Relaxed structures from a DFT study of interstitial H in amorphous In-Ga-Zn oxide (In:Ga:Zn = 4:2:3)

They can include metastable forms and reference structures, such as a clean host or a free molecule. Learned potentials proposed many of the starting structures, and made any amorphous part.

A periodic cell (Ga16HIn32O96Zn24, charge +1), relaxed in r2SCAN:
169
Lattice="12.9624 0 0 0 12.9624 0 0 0 12.9624" pbc="T T T"
Ga 0.798 8.902 0.068
O 2.315 9.953 0.243
In 1.199 5.492 0.405
Zn 2.638 1.451 0.747
Zn 4.714 4.598 0.712
Zn 1.523 11.727 0.719
Zn 5.129 11.684 0.723
O 9.476 12.326 0.681
O 12.611 11.936 0.751
Ga 9.504 1.167 0.994
O 9.659 5.104 0.974
O 7.636 7.609 1.128
O 3.158 12.495 1.241
In 6.18 1.825 1.294
O 4.032 7.511 1.28
O 12.422 9.021 1.27
O 11.138 1.777 1.448
O 12.802 4.158 1.364
In 9.753 7.293 1.356
In 7.533 9.655 1.423
In 10.985 10.749 1.385
O 0.902 1.769 1.503
O 6.353 3.835 1.478
Zn 5.884 6.917 1.494
Zn 3.482 9.345 1.745
O 4.035 2.109 1.921
O 5.325 10.046 1.863
O 1.148 6.532 2.141
O 9.586 9.377 2.127
O 5.773 12.905 2.145
Zn 11.022 4.668 2.16
O 8.184 1.362 2.296
O 3.831 4.814 2.448
In 12.513 0.331 2.452
O 11.107 6.698 2.797
Ga 0.288 3.221 3.011
In 3.039 6.674 2.991
Zn 7.532 12.633 3.036
In 3.829 0.06 3.103
In 12.88 7.947 3.052
O 11.044 11.983 3.143
O 2.254 8.844 3.195
Ga 6.364 4.323 3.258
O 6.252 6.144 3.251
O 7.614 10.753 3.272
Ga 3.515 3.207 3.426
O 11.693 3.983 3.826
O 1.786 3.814 3.946
O 12.939 1.668 4.043
In 5.705 10.282 4.034
O 0.919 12.005 4.025
Zn 8.623 1.996 4.131
O 7.921 3.824 4.077
Zn 9.208 9.764 4.095
O 5.184 3.329 4.334
O 3.877 11.279 4.309
O 12.194 9.351 4.42
Zn 1.929 10.372 4.354
O 3.303 1.436 4.505
Zn 11.217 5.769 4.537
Ga 6.67 7.214 4.645
O 8.266 8.134 4.724
O 5.222 8.352 4.658
O 7.313 0.578 4.828
O 2.909 6.402 5.025
O 12.92 6.641 5.041
In 11.87 11.424 4.997
In 1.359 0.648 5.431
Zn 11.602 2.201 5.433
In 5.634 1.706 5.535
In 1.302 5.128 5.52
O 9.74 10.945 5.612
O 9.675 2.239 5.715
O 9.904 5.617 5.886
O 6.383 10.982 5.922
Zn 8.056 11.989 5.915
In 8.2 4.327 6.026
In 3.549 8.125 5.967
O 1.815 9.334 6.123
O 12.234 0.275 6.189
O 6.962 6.181 6.203
In 12.861 8.4 6.233
Zn 4.164 11.471 6.3
O 12.533 3.638 6.572
In 8.956 7.39 6.588
O 4.854 0.322 6.84
O 2.328 12.149 6.788
O 1.964 1.926 7.003
O 6.868 2.753 6.99
O 12.378 10.448 6.952
O 10.901 7.971 7.108
O 4.301 9.713 7.248
Zn 10.996 4.561 7.266
Zn 6.413 9.775 7.409
O 1.806 4.809 7.504
O 4.334 6.867 7.547
O 8.396 9.282 7.607
In 10.375 10.031 7.555
In 8.939 1.908 7.723
Zn 3.201 0.748 7.847
Ga 0.932 3.182 7.818
O 9.186 3.981 7.846
In 1.263 10.796 7.917
O 8.023 12.892 7.851
Ga 6.305 6.501 7.989
Zn 11.788 12.922 8.049
Zn 6.125 0.06 8.271
O 0.289 7.778 8.289
O 8.215 6.609 8.525
In 3.513 5.256 8.613
O 10.619 1.374 8.731
O 5.698 4.871 8.723
O 6.185 8.26 8.715
Ga 6.31 3.141 8.787
O 10.503 11.607 8.843
Ga 11.534 7.277 8.863
H 4.792 11.207 8.93
O 11.092 5.468 8.999
In 4.107 8.525 9.027
O 5.747 11.216 9.099
O 5.431 1.593 9.263
O 0.206 12.18 9.296
Ga 8.873 12.154 9.344
O 0.387 2.539 9.432
Zn 9.03 5.061 9.457
O 2.249 9.693 9.472
In 8.311 8.499 9.62
O 10.464 8.664 9.634
O 3.134 12.942 9.627
O 7.864 2.678 9.724
O 3.228 3.564 9.686
O 3.079 6.866 10.035
Zn 11.463 2.225 10.142
In 1.155 7.889 10.193
In 1.295 0.816 10.302
O 8.19 10.68 10.283
Zn 12.076 5.085 10.743
O 12.277 7.012 10.741
O 8.663 0.136 10.946
In 4.483 0.889 10.977
O 4.355 9.1 11.133
In 6.209 10.223 11.107
In 2.957 10.778 11.207
Ga 7.752 1.726 11.271
Ga 2.451 3.7 11.273
O 8.46 5.202 11.276
O 7.185 8.367 11.311
Ga 11.137 8.737 11.404
O 12.925 9.504 11.417
In 12.357 11.734 11.38
O 12.364 0.998 11.466
O 11.028 3.617 11.551
O 0.69 4.199 11.71
O 1.49 12.124 11.714
O 2.729 1.89 11.813
O 4.741 11.817 11.778
O 10.6 10.642 11.977
Ga 8.882 11.53 12.042
Zn 7.46 6.66 12.096
In 3.859 7.098 12.092
O 6.124 1.505 12.171
O 1.638 7.382 12.328
Ga 9.415 4.156 12.415
O 9.997 7.796 12.383
O 3.118 4.892 12.562
O 5.624 6.079 12.622
O 8.763 2.391 12.69
O 7.239 10.972 12.833
In 12.476 2.551 12.933

A periodic cell (Ga16HIn32O96Zn24, charge +1), relaxed in HSE06:
169
Lattice="12.9624 0 0 0 12.9624 0 0 0 12.9624" pbc="T T T"
Ga 0.806 8.905 0.063
O 2.33 9.941 0.239
In 1.162 5.504 0.394
Zn 1.532 11.716 0.704
Zn 5.109 11.692 0.728
O 12.618 11.934 0.743
O 9.48 12.324 0.662
Zn 2.623 1.449 0.756
Zn 4.696 4.57 0.751
Ga 9.493 1.164 0.974
O 9.656 5.128 0.951
O 7.636 7.636 1.115
O 3.157 12.495 1.241
In 6.168 1.834 1.3
O 12.792 4.156 1.345
In 9.742 7.308 1.349
O 4.038 7.476 1.304
O 12.458 9.04 1.286
O 11.128 1.764 1.418
In 7.529 9.668 1.42
In 10.993 10.746 1.371
O 0.874 1.764 1.486
O 6.33 3.822 1.532
Zn 5.911 6.892 1.511
Zn 3.489 9.315 1.753
O 4.021 2.139 1.9
O 5.323 10.05 1.864
Zn 11.032 4.713 2.126
O 1.167 6.512 2.144
O 9.582 9.393 2.109
O 5.753 12.926 2.158
O 8.183 1.357 2.28
In 12.485 0.337 2.431
O 4 4.8 2.607
O 11.116 6.724 2.778
Ga 0.242 3.225 3.009
In 3.045 6.64 2.999
In 12.905 7.945 3.045
Zn 7.521 12.637 3.031
In 3.817 0.042 3.102
O 11.057 11.96 3.124
O 2.255 8.825 3.194
Ga 6.14 4.329 3.313
O 6.308 6.154 3.272
O 7.597 10.749 3.263
Ga 3.438 3.129 3.456
O 11.653 3.997 3.797
O 1.746 3.876 3.891
O 12.883 1.668 4.019
In 5.704 10.278 4.037
O 0.882 11.967 4.039
Zn 8.615 2.034 4.101
Zn 9.195 9.759 4.081
O 7.696 3.753 4.165
O 3.888 11.276 4.304
O 3.054 1.399 4.363
O 5.066 3.224 4.421
O 12.239 9.33 4.428
Zn 1.913 10.345 4.364
Zn 11.233 5.783 4.522
Ga 6.69 7.22 4.666
O 8.282 8.136 4.748
O 5.248 8.365 4.698
O 7.375 0.559 4.831
O 2.916 6.423 5.029
In 11.876 11.4 4.977
O 12.935 6.633 5.056
In 1.304 0.62 5.409
Zn 11.582 2.198 5.438
In 1.329 5.14 5.519
In 5.799 1.726 5.589
O 9.758 10.928 5.598
O 9.653 2.29 5.708
O 9.903 5.633 5.867
O 6.385 10.984 5.918
Zn 8.075 11.973 5.933
In 8.224 4.339 6.019
In 3.567 8.128 5.984
O 1.833 9.313 6.136
O 12.205 0.258 6.17
O 6.974 6.187 6.219
In 12.88 8.394 6.239
Zn 4.167 11.479 6.293
O 12.523 3.642 6.569
In 8.971 7.393 6.599
O 4.863 0.362 6.8
O 2.326 12.135 6.784
O 1.921 1.901 6.967
O 6.915 2.762 7.048
O 12.397 10.439 6.951
O 10.913 7.976 7.112
Zn 10.998 4.583 7.261
O 4.303 9.719 7.273
Zn 6.417 9.771 7.403
O 1.843 4.769 7.481
In 10.39 10.028 7.53
O 4.321 6.871 7.566
O 8.413 9.286 7.605
In 8.951 1.933 7.733
Zn 3.189 0.752 7.799
Ga 0.922 3.167 7.79
O 9.194 4 7.842
In 1.268 10.797 7.923
O 8.016 12.918 7.853
Ga 6.316 6.501 7.993
Zn 11.78 12.914 8.041
Zn 6.104 0.064 8.272
O 0.302 7.78 8.291
O 8.226 6.63 8.524
In 3.512 5.264 8.623
O 10.625 1.385 8.721
O 5.703 4.878 8.721
O 6.186 8.255 8.703
Ga 6.326 3.155 8.827
O 10.473 11.608 8.794
Ga 11.551 7.29 8.868
H 4.819 11.146 8.885
O 11.104 5.487 8.995
In 4.118 8.518 9.039
O 5.757 11.216 9.097
O 5.469 1.595 9.297
O 0.202 12.176 9.3
Ga 8.861 12.157 9.331
O 0.412 2.536 9.419
Zn 9.045 5.086 9.453
O 2.261 9.696 9.479
O 3.133 0.044 9.602
In 8.325 8.514 9.604
O 10.472 8.662 9.637
O 3.272 3.618 9.745
O 7.878 2.703 9.751
Zn 11.491 2.218 10.134
O 3.082 6.875 10.054
In 1.167 7.895 10.19
In 1.303 0.814 10.293
O 8.193 10.686 10.28
Zn 12.085 5.09 10.734
O 12.304 7.018 10.731
O 8.652 0.136 10.933
In 4.479 0.891 10.976
O 4.372 9.09 11.136
In 6.221 10.217 11.105
In 2.973 10.756 11.219
Ga 7.744 1.724 11.275
Ga 2.459 3.701 11.309
O 8.469 5.215 11.272
O 7.2 8.366 11.279
Ga 11.152 8.762 11.394
O 12.94 9.506 11.419
In 12.383 11.743 11.388
O 12.394 1.001 11.463
O 11.035 3.62 11.547
O 0.697 4.207 11.71
O 1.512 12.109 11.694
O 2.736 1.888 11.816
O 4.74 11.812 11.766
O 10.622 10.667 11.952
Ga 8.889 11.534 12.027
Zn 7.424 6.653 12.072
In 3.852 7.087 12.114
O 6.121 1.494 12.183
O 1.641 7.38 12.336
Ga 9.416 4.161 12.404
O 10.056 7.822 12.406
O 3.091 4.877 12.64
O 5.604 6.068 12.634
O 8.766 2.397 12.678
O 7.253 10.956 12.818
In 12.467 2.549 12.927

A periodic cell (Ga16In32O96Zn24), relaxed in r2SCAN:
168
Lattice="12.9624 0 0 0 12.9624 0 0 0 12.9624" pbc="T T T"
Ga 0.815 8.917 0.037
O 2.334 9.953 0.209
In 1.155 5.507 0.381
O 9.479 12.312 0.642
Zn 4.705 4.571 0.721
Zn 1.532 11.712 0.683
Zn 5.124 11.673 0.7
O 12.619 11.928 0.738
Zn 2.624 1.44 0.756
Ga 9.494 1.149 0.968
O 9.638 5.099 0.955
O 7.629 7.602 1.096
O 12.44 9.007 1.245
O 3.147 12.493 1.235
In 6.17 1.81 1.293
O 12.768 4.155 1.333
In 9.742 7.29 1.333
O 4.035 7.484 1.291
O 11.125 1.759 1.43
In 7.505 9.648 1.376
In 10.988 10.729 1.356
O 0.879 1.772 1.491
O 6.343 3.813 1.486
Zn 5.894 6.882 1.497
Zn 3.468 9.324 1.728
O 5.303 10.04 1.848
O 4.023 2.11 1.913
Zn 11.002 4.67 2.139
O 9.571 9.369 2.09
O 5.76 12.893 2.146
O 1.165 6.474 2.158
O 8.179 1.33 2.275
In 12.502 0.311 2.438
O 3.998 4.789 2.572
O 11.117 6.698 2.76
Ga 0.258 3.211 2.983
In 3.058 6.635 2.992
In 12.911 7.94 3.03
Zn 7.526 12.603 3.026
In 3.822 0.025 3.104
O 11.02 11.963 3.114
O 6.34 6.125 3.233
O 2.214 8.824 3.164
O 7.596 10.721 3.24
Ga 6.21 4.301 3.277
Ga 3.472 3.136 3.455
O 11.668 3.983 3.802
O 1.761 3.841 3.886
O 12.901 1.663 4.021
In 5.695 10.242 4.033
O 0.875 11.967 4.008
Zn 8.61 1.991 4.098
O 7.788 3.761 4.092
Zn 9.194 9.75 4.066
Zn 1.929 10.355 4.346
O 3.865 11.249 4.307
O 3.137 1.395 4.428
O 5.122 3.222 4.394
O 12.152 9.318 4.396
Zn 11.203 5.781 4.508
Ga 6.668 7.205 4.636
O 5.18 8.293 4.576
O 8.258 8.133 4.722
O 7.351 0.534 4.819
O 2.885 6.373 5.021
O 12.911 6.626 5.023
In 11.841 11.392 4.972
In 1.316 0.615 5.41
Zn 11.576 2.188 5.416
In 1.275 5.103 5.513
In 5.729 1.657 5.591
O 9.73 10.915 5.598
O 9.653 2.25 5.688
O 9.892 5.615 5.858
O 6.379 10.939 5.906
Zn 8.044 11.95 5.94
In 8.2 4.316 5.998
In 3.54 8.085 5.958
O 1.793 9.308 6.094
O 12.202 0.255 6.155
O 6.956 6.17 6.193
In 12.842 8.385 6.211
Zn 4.172 11.425 6.323
O 12.536 3.641 6.54
In 8.938 7.389 6.588
O 4.847 0.292 6.835
O 2.315 12.12 6.758
O 12.362 10.431 6.937
O 1.92 1.885 7
O 6.893 2.745 7.003
O 10.894 7.952 7.097
Zn 10.983 4.545 7.243
O 4.294 9.647 7.172
O 1.821 4.776 7.493
O 4.329 6.847 7.543
Zn 6.399 9.871 7.535
O 8.396 9.273 7.623
In 10.369 10.017 7.562
In 8.914 1.881 7.712
Zn 3.182 0.705 7.815
Ga 0.916 3.167 7.802
O 9.186 3.964 7.82
O 7.959 12.886 7.839
In 1.249 10.777 7.891
Ga 6.292 6.478 7.978
Zn 11.768 12.922 8.023
O 0.292 7.76 8.266
Zn 5.984 12.805 8.382
O 8.224 6.584 8.514
O 10.671 1.453 8.639
In 3.513 5.259 8.622
O 5.699 4.837 8.706
O 6.193 8.203 8.723
Ga 6.304 3.104 8.79
Ga 11.54 7.26 8.846
O 10.454 11.647 8.789
O 11.097 5.45 8.979
In 4.143 8.591 9.015
O 5.814 11.045 9.094
O 5.462 1.538 9.265
Ga 8.791 12.1 9.309
O 0.184 12.175 9.273
O 0.384 2.567 9.434
Zn 9.011 5.023 9.439
O 2.241 9.692 9.442
O 3.095 0.02 9.622
In 8.307 8.463 9.625
O 10.477 8.651 9.617
O 7.872 2.696 9.729
O 3.269 3.58 9.731
O 3.093 6.883 10.028
Zn 11.446 2.233 10.12
In 1.172 7.885 10.167
In 1.268 0.827 10.287
O 8.307 10.62 10.326
Zn 12.08 5.069 10.711
O 12.297 6.997 10.72
O 8.62 0.116 10.907
In 4.46 0.913 10.971
In 6.212 10.26 11.018
O 4.343 9.108 11.142
In 2.991 10.825 11.121
Ga 7.733 1.709 11.254
Ga 2.452 3.702 11.299
O 8.449 5.201 11.261
O 7.169 8.374 11.314
O 12.34 0.994 11.444
Ga 11.151 8.726 11.385
O 12.938 9.492 11.383
In 12.36 11.722 11.358
O 11.017 3.614 11.535
O 0.684 4.204 11.694
O 1.483 12.116 11.685
O 2.701 1.889 11.824
O 4.727 11.863 11.769
O 10.63 10.621 11.985
Ga 8.886 11.508 12.014
Zn 7.433 6.656 12.074
In 3.866 7.124 12.085
O 6.108 1.526 12.167
O 1.641 7.377 12.324
Ga 9.397 4.147 12.397
O 10.019 7.769 12.358
O 3.094 4.87 12.625
O 5.606 6.06 12.616
O 8.763 2.375 12.665
O 7.215 10.98 12.8
In 12.457 2.542 12.916

A periodic cell (Ga16In32O96Zn24), relaxed in HSE06:
168
Lattice="12.9624 0 0 0 12.9624 0 0 0 12.9624" pbc="T T T"
Ga 0.818 8.905 0.036
O 2.339 9.938 0.206
In 1.155 5.503 0.381
O 9.478 12.313 0.63
Zn 4.686 4.563 0.748
Zn 1.537 11.697 0.677
Zn 5.112 11.677 0.701
O 12.623 11.928 0.736
Zn 2.611 1.44 0.76
O 9.639 5.113 0.943
Ga 9.481 1.149 0.956
O 7.626 7.629 1.097
O 3.141 12.494 1.243
In 6.154 1.82 1.29
O 12.78 4.151 1.329
In 9.727 7.3 1.334
O 4.037 7.466 1.299
O 12.468 9.031 1.263
In 10.993 10.729 1.348
O 11.116 1.748 1.406
In 7.503 9.664 1.379
O 0.859 1.765 1.484
O 6.322 3.807 1.518
Zn 5.908 6.873 1.505
Zn 3.478 9.309 1.731
O 4.013 2.133 1.894
O 5.306 10.047 1.853
Zn 11.026 4.71 2.111
O 1.165 6.485 2.145
O 9.567 9.386 2.079
O 5.742 12.913 2.144
O 8.172 1.333 2.264
In 12.479 0.32 2.421
O 4.018 4.788 2.623
O 11.11 6.718 2.758
Ga 0.234 3.209 2.993
In 3.047 6.631 2.989
In 12.909 7.94 3.026
Zn 7.502 12.615 3.026
In 3.816 0.013 3.103
O 11.045 11.944 3.103
O 6.344 6.122 3.248
O 2.226 8.816 3.165
O 7.58 10.725 3.236
Ga 6.135 4.301 3.306
Ga 3.44 3.107 3.458
O 11.651 3.993 3.78
O 1.742 3.851 3.879
O 12.869 1.654 4.009
In 5.696 10.241 4.042
O 0.865 11.945 4.025
Zn 8.599 2.01 4.093
O 7.704 3.739 4.145
Zn 9.175 9.748 4.06
O 3.88 11.252 4.306
O 3.042 1.373 4.356
O 5.076 3.172 4.415
O 12.194 9.305 4.409
Zn 1.924 10.335 4.359
Zn 11.214 5.778 4.506
Ga 6.678 7.201 4.646
O 5.205 8.305 4.605
O 8.267 8.123 4.734
O 7.363 0.534 4.819
O 2.89 6.393 5.012
O 12.92 6.615 5.041
In 11.854 11.376 4.96
In 1.292 0.595 5.397
Zn 11.569 2.168 5.437
In 1.302 5.114 5.507
In 5.787 1.672 5.615
O 9.742 10.909 5.582
O 9.643 2.257 5.694
O 9.889 5.621 5.855
O 6.385 10.94 5.905
Zn 8.051 11.952 5.948
In 8.208 4.324 6.007
In 3.555 8.087 5.965
O 12.194 0.236 6.149
O 1.807 9.287 6.104
O 6.96 6.17 6.201
In 12.859 8.377 6.219
Zn 4.169 11.429 6.324
O 12.522 3.633 6.548
In 8.949 7.387 6.592
O 4.852 0.314 6.819
O 2.309 12.109 6.764
O 12.378 10.421 6.936
O 1.899 1.87 6.966
O 6.904 2.754 7.026
O 10.901 7.957 7.099
Zn 10.983 4.557 7.247
O 4.292 9.647 7.185
O 1.844 4.749 7.468
Zn 6.395 9.876 7.538
In 10.375 10.014 7.528
O 4.317 6.849 7.551
O 8.409 9.27 7.615
In 8.921 1.895 7.722
Zn 3.174 0.712 7.789
Ga 0.915 3.154 7.779
O 9.185 3.969 7.821
O 7.964 12.905 7.84
In 1.247 10.78 7.902
Ga 6.292 6.477 7.977
Zn 11.758 12.914 8.024
O 0.298 7.762 8.268
Zn 5.985 12.82 8.377
O 8.224 6.597 8.506
In 3.506 5.269 8.623
O 10.656 1.439 8.658
O 5.694 4.841 8.701
O 6.188 8.2 8.71
O 10.431 11.635 8.742
Ga 6.305 3.111 8.805
Ga 11.55 7.269 8.853
O 11.098 5.465 8.98
In 4.148 8.589 9.017
O 5.839 11.056 9.102
O 5.474 1.542 9.288
Ga 8.791 12.102 9.301
O 0.176 12.169 9.287
O 0.403 2.549 9.416
Zn 9.021 5.047 9.435
O 2.246 9.698 9.449
O 3.093 0.064 9.607
In 8.318 8.475 9.601
O 10.479 8.641 9.626
O 7.866 2.704 9.739
O 3.272 3.622 9.75
O 3.092 6.897 10.032
Zn 11.473 2.222 10.12
In 1.178 7.89 10.162
In 1.274 0.819 10.284
O 8.318 10.624 10.323
Zn 12.084 5.076 10.715
O 12.322 6.998 10.707
O 8.608 0.114 10.899
In 4.458 0.904 10.97
In 6.226 10.251 11.008
O 4.356 9.098 11.138
In 2.998 10.796 11.142
Ga 7.725 1.707 11.253
Ga 2.453 3.698 11.311
O 8.456 5.207 11.259
O 7.189 8.37 11.28
Ga 11.157 8.748 11.38
O 12.947 9.488 11.391
In 12.384 11.728 11.375
O 12.372 0.997 11.451
O 11.023 3.615 11.537
O 0.688 4.201 11.702
O 1.502 12.101 11.674
O 2.714 1.889 11.822
O 4.72 11.854 11.762
Zn 7.399 6.648 12.048
O 10.648 10.643 11.97
Ga 8.89 11.511 12.004
In 3.859 7.12 12.091
O 6.105 1.515 12.174
O 1.645 7.369 12.326
Ga 9.4 4.152 12.392
O 10.083 7.782 12.39
O 3.082 4.864 12.645
O 5.588 6.061 12.622
O 8.762 2.38 12.655
O 7.224 10.96 12.785
In 12.454 2.543 12.917

A periodic cell (Ga16HIn32O96Zn24, charge -1), relaxed in r2SCAN:
169
Lattice="12.9624 0 0 0 12.9624 0 0 0 12.9624" pbc="T T T"
Ga 0.795 9.031 0.024
O 2.326 10.037 0.247
In 1.123 5.605 0.293
Zn 2.644 1.575 0.676
Zn 4.673 4.538 0.706
Zn 5.092 11.678 0.715
Zn 1.521 11.812 0.684
O 9.461 12.302 0.684
O 12.612 11.959 0.794
O 9.739 5.135 0.932
Ga 9.544 1.14 1.005
O 7.622 7.6 1.108
O 12.895 4.073 1.152
O 12.426 9.028 1.244
O 3.15 12.576 1.195
In 6.175 1.774 1.28
In 9.745 7.31 1.334
O 4.024 7.471 1.296
In 7.5 9.645 1.392
In 10.976 10.749 1.368
O 11.192 1.695 1.489
O 6.312 3.778 1.475
Zn 5.886 6.864 1.495
O 0.947 1.697 1.714
Zn 3.447 9.309 1.715
O 5.282 10.032 1.851
O 4.002 2.096 2.012
Zn 11.213 4.742 2.003
O 1.132 6.439 2.147
O 9.563 9.378 2.117
O 5.738 12.879 2.169
O 8.191 1.319 2.28
In 12.536 0.26 2.566
O 4.053 4.791 2.604
O 11.149 6.722 2.736
Ga 0.329 3.131 2.964
In 3.03 6.599 2.977
In 12.931 7.955 3.019
Zn 7.507 12.601 3.032
In 3.77 0.058 3.091
O 6.379 6.12 3.219
O 2.186 8.806 3.154
O 11.012 11.931 3.172
Ga 6.176 4.3 3.266
O 7.568 10.716 3.26
Ga 3.5 3.142 3.518
O 11.79 4.028 3.681
O 1.794 3.812 3.912
In 5.652 10.244 4.028
O 12.915 1.66 4.141
Zn 8.579 1.98 4.101
O 7.77 3.751 4.071
Zn 9.172 9.755 4.079
O 0.887 11.954 4.061
O 3.832 11.26 4.308
O 12.172 9.303 4.412
Zn 1.933 10.325 4.364
O 5.125 3.272 4.473
Zn 11.201 5.744 4.458
O 3.242 1.365 4.564
Ga 6.655 7.203 4.627
O 5.162 8.284 4.579
O 8.243 8.129 4.726
O 7.302 0.532 4.832
O 2.853 6.356 5.009
O 12.893 6.595 5.042
In 11.833 11.351 5.02
In 1.342 0.588 5.477
Zn 11.58 2.1 5.502
In 1.253 5.07 5.522
In 5.642 1.625 5.61
O 9.701 10.907 5.62
O 9.659 2.216 5.666
O 9.873 5.6 5.805
O 6.331 10.936 5.911
Zn 8.003 11.942 5.944
In 8.159 4.306 5.976
In 3.533 8.034 5.978
O 1.786 9.272 6.104
O 12.203 0.197 6.197
O 6.929 6.155 6.183
In 12.837 8.347 6.222
Zn 4.162 11.414 6.343
O 12.512 3.643 6.545
In 8.916 7.364 6.582
O 2.324 12.092 6.832
O 4.826 0.275 6.92
O 6.883 2.701 7.012
O 12.347 10.379 6.964
O 1.872 1.839 7.09
O 10.867 7.946 7.082
Zn 10.956 4.567 7.216
O 4.269 9.607 7.178
O 1.838 4.729 7.502
Zn 6.36 9.846 7.533
O 4.307 6.771 7.554
O 8.354 9.258 7.605
In 10.332 10.004 7.572
In 8.909 1.864 7.679
Ga 0.871 3.163 7.83
O 9.162 3.962 7.782
Zn 3.165 0.682 7.914
In 1.232 10.728 7.921
O 7.972 12.856 7.851
Ga 6.253 6.442 7.971
Zn 11.779 12.913 8.063
O 0.271 7.729 8.29
Zn 5.999 12.763 8.42
O 8.189 6.564 8.503
O 10.682 1.476 8.585
O 5.706 4.785 8.726
In 3.514 5.177 8.68
O 6.155 8.17 8.709
Ga 6.354 3.063 8.818
Ga 11.484 7.314 8.844
O 10.483 11.622 8.814
O 11.036 5.501 8.942
In 4.114 8.57 9.038
O 5.757 11.001 9.099
O 5.576 1.487 9.345
Ga 8.821 12.084 9.319
O 0.217 12.177 9.259
Zn 8.974 5.002 9.423
O 0.313 2.624 9.468
O 2.217 9.657 9.478
In 8.249 8.459 9.611
O 10.399 8.71 9.586
O 7.952 2.707 9.747
O 3.089 0.175 9.766
O 3.284 3.498 9.837
O 3.11 6.85 10.034
Zn 11.375 2.238 10.127
In 1.144 7.77 10.209
In 1.192 0.88 10.335
O 8.259 10.629 10.325
Zn 12.011 5.139 10.63
O 12.145 7.135 10.725
O 8.787 0.107 10.902
In 6.184 10.246 11.039
In 4.591 0.918 11.07
In 2.96 10.832 11.145
O 4.316 9.094 11.163
Ga 7.906 1.693 11.271
Ga 2.246 3.821 11.251
O 0.839 5.007 11.252
O 8.514 5.196 11.273
O 7.112 8.338 11.295
In 12.317 11.7 11.31
O 12.134 0.877 11.389
Ga 11.104 8.737 11.371
O 12.902 9.552 11.382
O 11.153 3.621 11.55
O 1.444 12.139 11.687
O 4.736 11.811 11.775
O 1.579 2.257 12.04
O 10.598 10.619 12.005
Ga 8.883 11.507 12.033
Zn 7.468 6.648 12.091
In 3.877 7.111 12.086
O 6.396 1.299 12.228
O 1.67 7.516 12.332
H 3.909 1.912 12.382
Ga 9.524 4.162 12.387
O 9.912 7.854 12.362
O 5.615 6.04 12.624
O 8.935 2.388 12.666
O 3.059 4.856 12.651
O 7.224 10.957 12.807
In 12.548 2.317 12.936
